Relaxed structures from a DFT study of CCHCCHC adsorbed on Ru(10-11)

They can include metastable forms and reference structures, such as a clean host or a free molecule. Learned potentials proposed many of the starting structures, and made any amorphous part.

A slab (C5H2Ru56), relaxed in rev-vdW-DF2 with the first 28 atoms held:
63
Lattice="9.7555 0 0 -4.8777 9.4871 0 0 0 22.5" pbc="T T F"
Ru 3.493 0 6
Ru 8.371 1.355 6
Ru 3.493 2.711 6
Ru -1.385 4.066 6
Ru 3.493 5.421 6
Ru -1.385 6.777 6
Ru 3.493 8.132 6
Ru 0.866 0 6.343
Ru 5.743 1.355 6.343
Ru 0.866 2.711 6.343
Ru 5.744 4.066 6.343
Ru 0.866 5.421 6.343
Ru 5.744 6.777 6.343
Ru 0.866 8.132 6.343
Ru 7.241 0 8.058
Ru 2.363 1.355 8.058
Ru 7.241 2.711 8.058
Ru 2.363 4.066 8.058
Ru -2.515 5.421 8.058
Ru 2.363 6.777 8.058
Ru -2.515 8.132 8.058
Ru 4.614 0 8.401
Ru -0.264 1.355 8.401
Ru 4.614 2.711 8.401
Ru -0.264 4.066 8.401
Ru 4.614 5.421 8.401
Ru -0.264 6.777 8.401
Ru 4.614 8.132 8.401
Ru 1.236 -0.001 10.119
Ru 6.106 1.367 10.139
Ru 1.247 2.699 10.132
Ru 1.229 5.449 10.139
Ru 6.089 6.777 10.143
Ru 6.095 4.068 10.17
Ru 1.216 8.144 10.159
Ru 3.509 1.324 10.438
Ru 8.341 0.009 10.493
Ru 8.347 2.721 10.461
Ru 3.468 4.082 10.452
Ru -1.399 5.418 10.48
Ru 3.481 6.788 10.492
Ru -1.411 8.135 10.492
Ru 0.085 6.817 12.146
Ru 4.993 8.139 12.138
Ru 5.027 0.036 12.152
Ru 0.083 1.323 12.178
Ru 4.96 2.734 12.209
Ru 0.117 4.119 12.166
Ru 5.007 5.379 12.231
Ru 2.32 0.002 12.406
Ru 2.348 2.635 12.44
Ru -2.565 6.773 12.42
Ru 2.323 8.149 12.429
Ru 7.244 1.401 12.533
Ru 7.253 4.078 12.478
Ru 2.365 5.516 12.467
C -0.905 2.713 13.37
C 3.597 4.095 13.356
C 1.357 3.582 13.957
C -0.049 3.498 14.273
C 2.543 4.333 14.363
H -0.483 4.12 15.068
H 2.692 4.809 15.342

A slab (C5H2Ru56), relaxed in rev-vdW-DF2 with the first 28 atoms held:
63
Lattice="9.7555 0 0 -4.8777 9.4871 0 0 0 22.5" pbc="T T F"
Ru 3.493 0 6
Ru 8.371 1.355 6
Ru 3.493 2.711 6
Ru -1.385 4.066 6
Ru 3.493 5.421 6
Ru -1.385 6.777 6
Ru 3.493 8.132 6
Ru 0.866 0 6.343
Ru 5.743 1.355 6.343
Ru 0.866 2.711 6.343
Ru 5.744 4.066 6.343
Ru 0.866 5.421 6.343
Ru 5.744 6.777 6.343
Ru 0.866 8.132 6.343
Ru 7.241 0 8.058
Ru 2.363 1.355 8.058
Ru 7.241 2.711 8.058
Ru 2.363 4.066 8.058
Ru -2.515 5.421 8.058
Ru 2.363 6.777 8.058
Ru -2.515 8.132 8.058
Ru 4.614 0 8.401
Ru -0.264 1.355 8.401
Ru 4.614 2.711 8.401
Ru -0.264 4.066 8.401
Ru 4.614 5.421 8.401
Ru -0.264 6.777 8.401
Ru 4.614 8.132 8.401
Ru 1.22 2.711 10.14
Ru 6.098 4.077 10.136
Ru 1.24 5.404 10.122
Ru 1.233 8.154 10.126
Ru 6.082 1.368 10.153
Ru 6.103 6.782 10.167
Ru -3.681 9.481 10.153
Ru 8.353 0.009 10.506
Ru 3.459 1.356 10.493
Ru 8.35 2.726 10.499
Ru 3.493 4.041 10.454
Ru -1.389 5.436 10.463
Ru 3.488 6.78 10.452
Ru -1.408 8.135 10.482
Ru 4.968 0.031 12.147
Ru 5.006 2.725 12.148
Ru 0.204 6.801 12.14
Ru 0.126 1.357 12.158
Ru 0.105 4.063 12.216
Ru 5.013 5.437 12.178
Ru 4.971 8.074 12.261
Ru 7.203 1.395 12.425
Ru 2.351 2.671 12.426
Ru 2.432 5.329 12.417
Ru 2.348 8.272 12.438
Ru -2.575 9.46 12.421
Ru 7.203 4.084 12.491
Ru -2.454 6.803 12.506
C -1.095 5.402 13.335
C 3.439 6.862 13.391
C 1.125 6.129 13.898
C 0.035 5.2 14.23
C 2.489 6.298 14.373
H 0.017 4.555 15.12
H 2.821 5.853 15.321

A slab (C5H2Ru56), relaxed in rev-vdW-DF2 with the first 28 atoms held:
63
Lattice="9.7555 0 0 -4.8777 9.4871 0 0 0 22.5" pbc="T T F"
Ru 3.493 0 6
Ru 8.371 1.355 6
Ru 3.493 2.711 6
Ru -1.385 4.066 6
Ru 3.493 5.421 6
Ru -1.385 6.777 6
Ru 3.493 8.132 6
Ru 0.866 0 6.343
Ru 5.743 1.355 6.343
Ru 0.866 2.711 6.343
Ru 5.744 4.066 6.343
Ru 0.866 5.421 6.343
Ru 5.744 6.777 6.343
Ru 0.866 8.132 6.343
Ru 7.241 0 8.058
Ru 2.363 1.355 8.058
Ru 7.241 2.711 8.058
Ru 2.363 4.066 8.058
Ru -2.515 5.421 8.058
Ru 2.363 6.777 8.058
Ru -2.515 8.132 8.058
Ru 4.614 0 8.401
Ru -0.264 1.355 8.401
Ru 4.614 2.711 8.401
Ru -0.264 4.066 8.401
Ru 4.614 5.421 8.401
Ru -0.264 6.777 8.401
Ru 4.614 8.132 8.401
Ru 6.104 1.361 10.13
Ru 1.212 2.721 10.134
Ru 1.214 5.431 10.148
Ru -3.665 9.485 10.132
Ru 6.107 4.082 10.155
Ru 6.09 6.775 10.151
Ru 1.228 8.127 10.153
Ru 3.466 1.358 10.435
Ru 8.336 2.721 10.47
Ru 3.465 4.079 10.454
Ru -1.41 5.448 10.512
Ru 3.464 6.755 10.513
Ru -1.413 8.126 10.456
Ru 3.457 9.486 10.467
Ru 0.064 1.358 12.124
Ru 0.115 4.069 12.135
Ru 4.989 8.139 12.131
Ru 5.025 0.011 12.182
Ru 5.028 2.718 12.184
Ru 5.016 5.415 12.223
Ru 0.134 6.8 12.226
Ru 2.312 0.022 12.436
Ru 7.268 1.362 12.444
Ru 2.311 2.694 12.439
Ru 7.267 4.072 12.441
Ru 2.386 8.136 12.438
Ru 2.363 5.417 12.51
Ru -2.517 6.788 12.511
C 3.727 3.909 13.318
C -1.143 8.297 13.321
C 3.748 1.359 13.557
C 4.034 0.015 14.14
C 4.024 2.706 14.14
H 4.391 2.783 15.175
H -0.464 9.428 15.171

A slab (C5H2Ru56), relaxed in rev-vdW-DF2 with the first 28 atoms held:
63
Lattice="9.7555 0 0 -4.8777 9.4871 0 0 0 22.5" pbc="T T F"
Ru 3.493 0 6
Ru 8.371 1.355 6
Ru 3.493 2.711 6
Ru -1.385 4.066 6
Ru 3.493 5.421 6
Ru -1.385 6.777 6
Ru 3.493 8.132 6
Ru 0.866 0 6.343
Ru 5.743 1.355 6.343
Ru 0.866 2.711 6.343
Ru 5.744 4.066 6.343
Ru 0.866 5.421 6.343
Ru 5.744 6.777 6.343
Ru 0.866 8.132 6.343
Ru 7.241 0 8.058
Ru 2.363 1.355 8.058
Ru 7.241 2.711 8.058
Ru 2.363 4.066 8.058
Ru -2.515 5.421 8.058
Ru 2.363 6.777 8.058
Ru -2.515 8.132 8.058
Ru 4.614 0 8.401
Ru -0.264 1.355 8.401
Ru 4.614 2.711 8.401
Ru -0.264 4.066 8.401
Ru 4.614 5.421 8.401
Ru -0.264 6.777 8.401
Ru 4.614 8.132 8.401
Ru 6.105 1.364 10.11
Ru 1.248 2.704 10.133
Ru 6.079 4.07 10.146
Ru 6.093 6.784 10.136
Ru -3.614 9.471 10.115
Ru 1.228 5.445 10.196
Ru 1.224 8.143 10.163
Ru 3.509 1.336 10.422
Ru 8.36 0.017 10.466
Ru 8.349 2.71 10.477
Ru 3.453 4.084 10.485
Ru -1.407 5.424 10.478
Ru 3.478 6.811 10.497
Ru -1.408 8.125 10.479
Ru 5.046 0.028 12.12
Ru 0.167 1.359 12.139
Ru 5.011 2.698 12.128
Ru 0.058 4.065 12.162
Ru 4.968 5.434 12.156
Ru 0.111 6.824 12.163
Ru 4.997 8.193 12.225
Ru 2.413 0.015 12.42
Ru 7.166 4.111 12.403
Ru -2.57 6.8 12.413
Ru 7.279 1.408 12.537
Ru 2.407 2.714 12.465
Ru 2.373 8.078 12.531
Ru 2.301 5.406 12.588
C 3.701 9.441 13.384
C 1.399 3.864 13.718
C -0.304 2.085 13.937
C 0.172 3.4 14.337
C 8.527 1.068 14.358
H -0.322 3.974 15.132
H 7.981 1.032 15.311

A slab (C5H2Ru56), relaxed in rev-vdW-DF2 with the first 28 atoms held:
63
Lattice="9.7555 0 0 -4.8777 9.4871 0 0 0 22.5" pbc="T T F"
Ru 3.493 0 6
Ru 8.371 1.355 6
Ru 3.493 2.711 6
Ru -1.385 4.066 6
Ru 3.493 5.421 6
Ru -1.385 6.777 6
Ru 3.493 8.132 6
Ru 0.866 0 6.343
Ru 5.743 1.355 6.343
Ru 0.866 2.711 6.343
Ru 5.744 4.066 6.343
Ru 0.866 5.421 6.343
Ru 5.744 6.777 6.343
Ru 0.866 8.132 6.343
Ru 7.241 0 8.058
Ru 2.363 1.355 8.058
Ru 7.241 2.711 8.058
Ru 2.363 4.066 8.058
Ru -2.515 5.421 8.058
Ru 2.363 6.777 8.058
Ru -2.515 8.132 8.058
Ru 4.614 0 8.401
Ru -0.264 1.355 8.401
Ru 4.614 2.711 8.401
Ru -0.264 4.066 8.401
Ru 4.614 5.421 8.401
Ru -0.264 6.777 8.401
Ru 4.614 8.132 8.401
Ru 1.236 0.002 10.148
Ru 6.101 1.358 10.137
Ru 1.24 5.446 10.116
Ru 1.247 2.722 10.163
Ru 6.107 4.066 10.178
Ru 6.086 6.777 10.157
Ru 1.205 8.153 10.151
Ru 3.484 1.358 10.492
Ru 8.344 2.717 10.479
Ru 3.456 4.092 10.458
Ru -1.405 5.431 10.48
Ru 3.486 6.791 10.504
Ru -1.408 8.136 10.5
Ru 3.487 9.478 10.455
Ru 0.136 4.158 12.139
Ru 0.127 6.786 12.137
Ru 5.016 8.128 12.149
Ru 0.149 1.319 12.165
Ru 4.972 2.708 12.152
Ru 5.03 5.407 12.155
Ru 4.982 0.038 12.258
Ru 7.31 1.269 12.432
Ru 2.371 5.474 12.419
Ru -2.534 6.764 12.436
Ru 2.35 8.102 12.409
Ru -2.533 9.435 12.44
Ru 2.331 2.741 12.537
Ru 7.268 4.099 12.546
C 5.63 1.546 13.615
C 0.509 2.826 13.555
C 7.8 2.621 13.988
C -0.551 2.247 14.286
C 6.761 1.717 14.482
H -0.363 1.552 15.119
H 6.968 1.014 15.302
